Relaxed structures: Immm CsO(011) on P4mm BaTiO3(210)

5 cells of CsO(011) on 3 of BaTiO3(210), with [01-1] along [1-21]; the film is strained by +3.1% and −0.8% in the plane and −0.6% along its normal. The learned potential PET-MAD placed the film on the substrate, for up to three pairs of terminations. DFT then relaxed up to 6 Å on each side of the interface, with the rest of the substrate held and the rest of the film rigid, and the same atoms of each slab alone.

The interface (33 Ba, 40 Cs, 139 O and 33 Ti atoms), relaxed in r2SCAN+rVV10:
245
Lattice="4.0379 8.891 0 -8.0758 8.891 0 0 0 51.84" pbc="T T F"
O -0.16 2.6 6.661
O -4.198 11.491 6.661
O -0.16 11.491 6.661
Ti -1.98 2.871 7.093
O -6.081 7.292 7.104
O -2.043 7.292 7.104
O 1.995 7.291 7.104
Ti -6.018 11.762 7.093
Ti -1.981 11.762 7.093
Ba -4.046 8.812 7.741
Ba -0.008 8.812 7.741
Ba -4.046 17.703 7.741
O -2.063 4.438 7.839
O 1.975 4.438 7.839
O -2.063 13.329 7.839
Ti -1.955 6.333 8.549
Ti 2.083 6.333 8.549
O -6.124 10.672 8.494
O -2.086 10.672 8.494
O 1.952 10.672 8.494
Ti -1.955 15.224 8.549
O -4.13 6.262 8.774
O -0.093 6.262 8.774
O -4.13 15.153 8.774
Ba 0.005 3.646 9.681
O -6.126 8.058 9.652
O -2.088 8.058 9.652
O 1.95 8.058 9.652
Ba -4.033 12.537 9.681
Ba 0.005 12.537 9.681
O -0.107 0.906 10.445
O -4.145 9.797 10.445
O -0.107 9.797 10.445
O -2.07 5.273 10.595
O 1.968 5.273 10.595
Ti -5.981 9.711 10.582
Ti -1.943 9.711 10.582
Ti 2.094 9.711 10.582
O -2.07 14.164 10.595
O -2.077 2.625 11.368
Ba -4.027 7.054 11.363
Ba 0.011 7.054 11.363
O -6.115 11.516 11.368
O -2.077 11.516 11.368
Ba -4.027 15.945 11.363
Ti -1.951 4.446 12.296
O -0.085 4.445 12.296
O -6.101 8.891 12.296
O -2.063 8.891 12.296
O 1.974 8.891 12.296
Ti -5.989 13.336 12.296
O -4.123 13.336 12.296
Ti -1.951 13.336 12.296
O -0.085 13.336 12.296
Ba 0.013 1.778 13.185
O -2.063 6.224 13.185
O 1.974 6.224 13.185
Ba -4.025 10.669 13.185
Ba 0.013 10.669 13.185
O -2.064 15.115 13.185
O -2.063 3.556 14.074
Ti -5.989 8.002 14.074
O -4.123 8.002 14.074
Ti -1.951 8.002 14.074
O -0.085 8.002 14.074
Ti 2.087 8.002 14.074
O -6.101 12.447 14.074
O -2.064 12.447 14.074
O -4.123 16.893 14.074
Ba -4.025 5.335 14.963
Ba 0.013 5.335 14.963
O -6.101 9.78 14.963
O -2.063 9.78 14.963
O 1.974 9.78 14.963
Ba -4.025 14.226 14.963
Ti -1.951 2.667 15.852
O -0.085 2.667 15.852
O -6.101 7.113 15.852
O -2.063 7.113 15.852
O 1.974 7.113 15.852
Ti -5.989 11.558 15.852
O -4.123 11.558 15.852
Ti -1.951 11.558 15.852
O -0.085 11.558 15.852
O -2.063 4.446 16.741
O 1.974 4.445 16.741
Ba -8.063 8.891 16.741
Ba -4.025 8.891 16.741
Ba 0.013 8.891 16.741
O -2.064 13.336 16.741
O -4.123 6.224 17.63
Ti -1.951 6.224 17.63
O -0.085 6.224 17.63
Ti 2.087 6.224 17.63
O -6.101 10.669 17.63
O -2.063 10.669 17.63
O 1.974 10.669 17.63
O -4.123 15.115 17.63
Ti -1.951 15.115 17.63
Ba 0.013 3.556 18.519
O -6.101 8.002 18.519
O -2.063 8.002 18.519
O 1.974 8.002 18.519
Ba -4.025 12.447 18.519
Ba 0.013 12.447 18.519
O -0.085 0.889 19.408
O -2.064 5.335 19.408
O 1.974 5.335 19.408
Ti -5.989 9.78 19.408
O -4.123 9.78 19.408
Ti -1.951 9.78 19.408
O -0.085 9.78 19.408
Ti 2.087 9.78 19.408
O -2.064 14.225 19.408
O -2.071 2.682 20.29
Ba -4.022 7.145 20.323
Ba 0 7.14 20.316
O -6.105 11.579 20.286
O -2.068 11.583 20.304
Ba -4.018 16.03 20.327
Ti -1.945 4.481 21.144
Ti -5.964 13.368 21.136
Ti -1.924 13.373 21.15
O -0.11 4.447 21.215
O -6.093 8.926 21.168
O -2.067 8.928 21.163
O 1.968 8.918 21.162
O -4.132 13.34 21.228
O -0.095 13.339 21.211
Ba -0.002 1.721 22.022
Ba -0.004 10.599 22.047
O -2.09 6.18 22.099
O 1.946 6.183 22.066
Ba -4.032 10.624 22.051
O -2.069 15.083 22.095
O -2.084 3.523 22.947
O -6.132 12.429 22.928
Ti 2.037 7.909 23.019
O -4.102 7.965 22.98
O -0.089 7.953 22.975
O -2.046 12.449 22.98
O -4.12 16.849 22.965
Ti -5.976 7.922 23.053
Ti -1.987 7.935 23.076
Ba -0.004 5.293 23.953
O 1.94 9.644 23.991
O -6.126 9.686 23.981
O -2.116 9.687 23.992
Ba -4.006 5.317 24.052
Ba -4.017 14.192 24.06
Ti -2.018 2.699 24.573
Ti -6.065 11.636 24.564
Ti -1.948 11.612 24.597
O -0.11 2.42 24.744
O -6.083 7.149 24.73
O -2.059 7.141 24.735
O 1.988 7.106 24.674
O -0.079 11.275 24.748
O -4.165 11.405 24.76
Ba -4.06 17.681 25.397
O 1.822 4.137 25.617
Ba 0.037 8.63 25.648
Ba -3.99 8.942 25.636
O -2.176 4.064 25.657
O -2.063 12.942 25.745
Cs -0.442 4.715 27.808
Cs -4.951 6.263 27.843
Cs -0.512 11.18 27.942
Cs -4.488 12.516 27.862
O -3.321 9.682 27.996
O 0.727 8.491 28.143
Cs 3.547 8.872 28.737
O -3.522 15.018 29.009
O 0.691 2.408 29.177
O -3.493 4.323 29.2
O -2.992 10.416 29.24
O 0.94 8.937 29.543
O 1.202 3.539 29.977
O -3.046 5.447 30.04
Cs -1.722 7.984 29.966
O -3.005 15.863 30.117
Cs -5.464 9.696 30.431
Cs 2.114 6.138 30.494
Cs -1.728 2.809 30.685
Cs -1.868 13.316 30.715
Cs 1.075 3.592 33.029
Cs -2.963 5.37 33.029
Cs 1.075 8.927 33.029
Cs -2.963 10.705 33.029
Cs -2.963 16.039 33.029
O -1.704 2.757 33.647
O 2.334 6.313 33.647
O -1.704 8.091 33.647
O -5.742 9.869 33.647
O -1.704 13.426 33.647
O -1.311 3.653 34.791
O 2.727 7.209 34.791
O -1.311 8.988 34.791
O -5.349 10.766 34.791
O -1.311 14.322 34.791
Cs -0.052 1.043 35.409
Cs -0.052 6.378 35.409
Cs -4.09 8.156 35.409
Cs -0.052 11.712 35.409
Cs -4.09 13.49 35.409
Cs -1.263 3.78 37.857
Cs 2.775 7.336 37.857
Cs -1.263 9.114 37.857
Cs -5.301 10.893 37.857
Cs -1.263 14.449 37.857
O -0.004 1.166 38.475
O -0.004 6.501 38.475
O -4.042 8.279 38.475
O -0.004 11.835 38.475
O -4.042 13.613 38.475
O 0.389 2.063 39.619
O 0.389 7.397 39.619
O -3.648 9.175 39.619
O 0.389 12.732 39.619
O -3.648 14.51 39.619
Cs 1.648 4.787 40.238
Cs -2.39 6.565 40.238
Cs -6.427 8.344 40.238
Cs 1.648 10.122 40.238
Cs -2.389 11.9 40.238
Cs 0.434 2.178 42.703
Cs 0.434 7.513 42.703
Cs -3.604 9.291 42.703
Cs 0.434 12.848 42.703
Cs -3.604 14.626 42.703
O 1.691 4.903 43.328
O -2.347 6.681 43.328
O -6.385 8.459 43.328
O 1.691 10.237 43.328
O -2.347 12.016 43.328
O -1.934 2.272 44.439
O 2.104 5.828 44.439
O -1.934 7.606 44.439
O -5.972 9.384 44.439
O -1.934 12.941 44.439
Cs -0.669 5.037 45.139
Cs -4.707 6.815 45.139
Cs 3.369 8.593 45.139
Cs -0.669 10.371 45.139
Cs -4.707 12.15 45.139

The strained slab of Immm CsO(011) alone (40 Cs and 40 O atoms), relaxed in r2SCAN+rVV10:
80
Lattice="4.0379 8.891 0 -8.0758 8.891 0 0 0 30.24" pbc="T T F"
Cs -0.671 5.152 6.646
Cs -4.709 6.931 6.643
Cs 3.367 8.712 6.643
Cs -0.669 10.492 6.646
Cs -4.709 12.268 6.646
O 0.582 2.554 7.341
O -3.457 4.33 7.342
O 0.583 7.89 7.34
O -3.455 9.669 7.339
O -3.456 15.002 7.34
O 1.014 3.524 8.397
O -3.024 5.302 8.394
O 1.015 8.86 8.395
O -3.024 10.638 8.396
O -3.022 15.974 8.392
Cs -1.785 2.662 9.07
Cs 2.253 6.221 9.067
Cs -1.786 7.998 9.066
Cs -5.823 9.775 9.067
Cs -1.787 13.333 9.069
Cs 1.034 3.612 11.518
Cs -3.004 5.39 11.518
Cs 1.034 8.947 11.518
Cs -3.004 10.725 11.518
Cs -3.004 16.059 11.518
O -1.745 2.776 12.137
O 2.293 6.333 12.137
O -1.745 8.111 12.137
O -5.783 9.889 12.137
O -1.745 13.445 12.137
O -1.351 3.673 13.28
O 2.687 7.229 13.28
O -1.351 9.008 13.28
O -5.389 10.786 13.28
O -1.351 14.342 13.28
Cs -0.092 1.063 13.899
Cs -0.092 6.398 13.899
Cs -4.13 8.176 13.899
Cs -0.092 11.732 13.899
Cs -4.13 13.51 13.899
Cs -1.303 3.8 16.347
Cs 2.735 7.356 16.347
Cs -1.303 9.134 16.347
Cs -5.341 10.912 16.347
Cs -1.303 14.469 16.347
O -0.044 1.186 16.965
O -0.044 6.52 16.965
O -4.082 8.299 16.965
O -0.044 11.855 16.965
O -4.082 13.633 16.965
O 0.349 2.082 18.109
O 0.349 7.417 18.109
O -3.689 9.195 18.109
O 0.349 12.752 18.109
O -3.689 14.53 18.109
Cs 1.608 4.807 18.727
Cs -2.43 6.585 18.727
Cs -6.468 8.364 18.727
Cs 1.608 10.142 18.727
Cs -2.43 11.92 18.727
Cs 0.393 2.198 21.193
Cs 0.393 7.533 21.193
Cs -3.644 9.311 21.193
Cs 0.393 12.867 21.193
Cs -3.644 14.646 21.193
O 1.65 4.923 21.817
O -2.388 6.701 21.817
O -6.426 8.479 21.817
O 1.65 10.257 21.817
O -2.388 12.036 21.817
O -1.974 2.292 22.929
O 2.064 5.848 22.929
O -1.974 7.626 22.929
O -6.012 9.404 22.929
O -1.974 12.961 22.929
Cs -0.71 5.057 23.629
Cs -4.748 6.835 23.629
Cs 3.328 8.613 23.629
Cs -0.71 10.391 23.629
Cs -4.748 12.169 23.629
